Relaxed crystal structures

Cu2MoO5 (I41/a), relaxed in r2SCAN:
{"group": "I4_1/a", "origin": 2, "cell": {"a": 5.881, "c": 10.836}, "sites": [["Cu", "8c", 0, 0, 0], ["Mo", "4b", 0, 0.25, 0.625], ["O", "4a", 0, 0.25, 0.125], ["O", "16f", 0.3002, 0.9008, 0.0343]]}

Ag2MoO5 (I41/a), relaxed in r2SCAN+U:
{"group": "I4_1/a", "origin": 2, "cell": {"a": 6.289, "c": 11.421}, "sites": [["Ag", "8c", 0, 0, 0], ["Mo", "4b", 0, 0.25, 0.625], ["O", "4a", 0, 0.25, 0.125], ["O", "16f", 0.3106, 0.8807, 0.0357]]}

Sn2MoO6 (Cc), relaxed in r2SCAN+U:
{"group": "Cc", "cell": {"a": 9.452, "b": 9.469, "c": 10.659, "beta": 115.59}, "sites": [["Sn", "4a", 0, 0.1243, 0], ["Sn", "4a", 0.0004, 0.3749, 0.5015], ["Sn", "4a", 0.1662, 0.1261, 0.3337], ["Sn", "4a", 0.334, 0.1241, 0.6677], ["Mo", "4a", 0.1661, 0.3734, 0.8345], ["Mo", "4a", 0.334, 0.3759, 0.1667], ["O", "4a", 0.0145, 0.0255, 0.8357], ["O", "4a", 0.0163, 0.4731, 0.3336], ["O", "4a", 0.1508, 0.2803, 0.9949], ["O", "4a", 0.1547, 0.2233, 0.5027], ["O", "4a", 0.1814, 0.4711, 0.6706], ["O", "4a", 0.182, 0.0296, 0.167], ["O", "4a", 0.3179, 0.2817, 0.3315], ["O", "4a", 0.3193, 0.2239, 0.8345], ["O", "4a", 0.346, 0.4721, 0.006], ["O", "4a", 0.3487, 0.0296, 0.4993], ["O", "4a", 0.4816, 0.2241, 0.1663], ["O", "4a", 0.4876, 0.276, 0.6674]]}

Cu2MoO5 (P21/c), relaxed in r2SCAN+U:
{"group": "P2_1/c", "cell": {"a": 5.832, "b": 8.722, "c": 10.087, "beta": 123.11}, "sites": [["Cu", "4e", 0.1736, 0.0915, 0.1418], ["Cu", "4e", 0.2574, 0.0038, 0.5021], ["Mo", "4e", 0.2343, 0.7418, 0.7425], ["O", "4e", 0.0081, 0.1071, 0.9128], ["O", "4e", 0.1214, 0.5792, 0.1316], ["O", "4e", 0.1732, 0.7306, 0.3911], ["O", "4e", 0.3575, 0.0091, 0.3491], ["O", "4e", 0.4121, 0.2384, 0.6871]]}

Cu2MoO5 (P-1), relaxed in r2SCAN+U:
{"group": "P-1", "cell": {"a": 7.928, "b": 8.599, "c": 6.228, "alpha": 87.9, "beta": 103.87, "gamma": 108.14}, "sites": [["Cu", "2i", 0.2978, 0.6981, 0.4601], ["Cu", "2i", 0.2742, 0.6903, 0.946], ["Cu", "2i", 0.0969, 0.3872, 0.6359], ["Cu", "2i", 0.1041, 0.9083, 0.1643], ["Mo", "2i", 0.3163, 0.0734, 0.701], ["Mo", "2i", 0.2896, 0.3286, 0.2067], ["O", "2i", 0.1039, 0.1394, 0.117], ["O", "2i", 0.0983, 0.6888, 0.2093], ["O", "2i", 0.2967, 0.4668, 0.991], ["O", "2i", 0.2926, 0.9292, 0.9104], ["O", "2i", 0.1397, 0.1633, 0.6705], ["O", "2i", 0.1312, 0.6221, 0.6544], ["O", "2i", 0.2717, 0.4251, 0.4412], ["O", "2i", 0.2888, 0.9726, 0.4478], ["O", "2i", 0.4943, 0.277, 0.2778], ["O", "2i", 0.5356, 0.2313, 0.7601]]}

Cu2MoO5 (C2/m), relaxed in r2SCAN+U:
{"group": "C2/m", "cell": {"a": 9.718, "b": 5.443, "c": 7.501, "beta": 110.67}, "sites": [["Cu", "4i", 0.0636, 0, 0.8584], ["Cu", "4i", 0.3574, 0, 0.8694], ["Mo", "4i", 0.3245, 0, 0.3708], ["O", "4g", 0, 0.249, 0], ["O", "4i", 0.151, 0, 0.3847], ["O", "4i", 0.4375, 0, 0.6191], ["O", "8j", 0.1884, 0.2287, 0.7773]]}
